Relaxed crystal structures

GeAs2 (Pnma), relaxed in r2SCAN+rVV10:
{"group": "Pnma", "cell": {"a": 7.021, "b": 3.761, "c": 10.829}, "sites": [["Ge", "4c", 0.1506, 0.25, 0.0658], ["As", "4c", -0.0018, 0.25, 0.4221], ["As", "4c", 0.0302, 0.25, 0.8477]]}

AlAsTe (Pnma), relaxed in r2SCAN+rVV10:
{"group": "Pnma", "cell": {"a": 7.219, "b": 3.941, "c": 11.85}, "sites": [["Al", "4c", 0.164, 0.25, 0.0568], ["As", "4c", 0.0003, 0.25, 0.4301], ["Te", "4c", 0.0233, 0.25, 0.8468]]}

AlSbTe (Pnma), relaxed in r2SCAN+rVV10:
{"group": "Pnma", "cell": {"a": 7.549, "b": 4.132, "c": 12.319}, "sites": [["Al", "4c", 0.1523, 0.25, 0.0609], ["Sb", "4c", 0.0012, 0.25, 0.4189], ["Te", "4c", 0.029, 0.25, 0.8556]]}

AlTeI (Pnma), relaxed in r2SCAN+rVV10:
{"group": "Pnma", "cell": {"a": 15.019, "b": 4.11, "c": 7.143}, "sites": [["Al", "4c", 0.0586, 0.25, 0.1395], ["Te", "4c", 0.0458, 0.25, 0.7655], ["I", "4c", 0.2098, 0.25, 0.2776]]}

InSbS (Pnma), relaxed in r2SCAN+rVV10:
{"group": "Pnma", "cell": {"a": 7.591, "b": 4.041, "c": 11.086}, "sites": [["In", "4c", 0.1433, 0.25, 0.0914], ["Sb", "4c", 0.0106, 0.25, 0.4089], ["S", "4c", 0.0469, 0.25, 0.8631]]}

InAsS (Pnma), relaxed in r2SCAN+rVV10:
{"group": "Pnma", "cell": {"a": 16.001, "b": 3.829, "c": 4.771}, "sites": [["In", "4c", 0.1677, 0.25, 0.1521], ["As", "4c", 0.0302, 0.25, 0.8573], ["S", "4c", 0.3187, 0.25, 0.9937]]}

GaSbS (Pnma), relaxed in r2SCAN+rVV10:
{"group": "Pnma", "cell": {"a": 15.751, "b": 3.851, "c": 4.88}, "sites": [["Ga", "4c", 0.1783, 0.25, 0.1207], ["Sb", "4c", 0.0377, 0.25, 0.8269], ["S", "4c", 0.3104, 0.25, 0.9057]]}

InSI (Pnma), relaxed in r2SCAN+rVV10:
{"group": "Pnma", "cell": {"a": 14.16, "b": 4.053, "c": 7.387}, "sites": [["In", "4c", 0.0502, 0.25, 0.1627], ["S", "4c", 0.0554, 0.25, 0.8164], ["I", "4c", 0.2057, 0.25, 0.3618]]}

InPS (Pnma), relaxed in r2SCAN+rVV10:
{"group": "Pnma", "cell": {"a": 15.659, "b": 3.669, "c": 4.796}, "sites": [["In", "4c", 0.1655, 0.25, 0.1499], ["P", "4c", 0.0279, 0.25, 0.8748], ["S", "4c", 0.3205, 0.25, 0.003]]}

InSbS (Pnma), relaxed in r2SCAN+rVV10:
{"group": "Pnma", "cell": {"a": 16.786, "b": 4.061, "c": 4.851}, "sites": [["In", "4c", 0.1729, 0.25, 0.1528], ["Sb", "4c", 0.0343, 0.25, 0.8307], ["S", "4c", 0.3142, 0.25, 0.9703]]}

InSbS (Pbam), relaxed in r2SCAN+rVV10:
{"group": "Pbam", "cell": {"a": 10.155, "b": 16.77, "c": 4.02}, "sites": [["In", "4g", 0.075, 0.125, 0], ["In", "4h", 0.299, 0.252, 0.5], ["Sb", "4g", 0.2887, 0.0205, 0], ["Sb", "4h", 0.4317, 0.104, 0.5], ["S", "4g", 0.1459, 0.2708, 0], ["S", "4h", 0.4215, 0.383, 0.5]]}
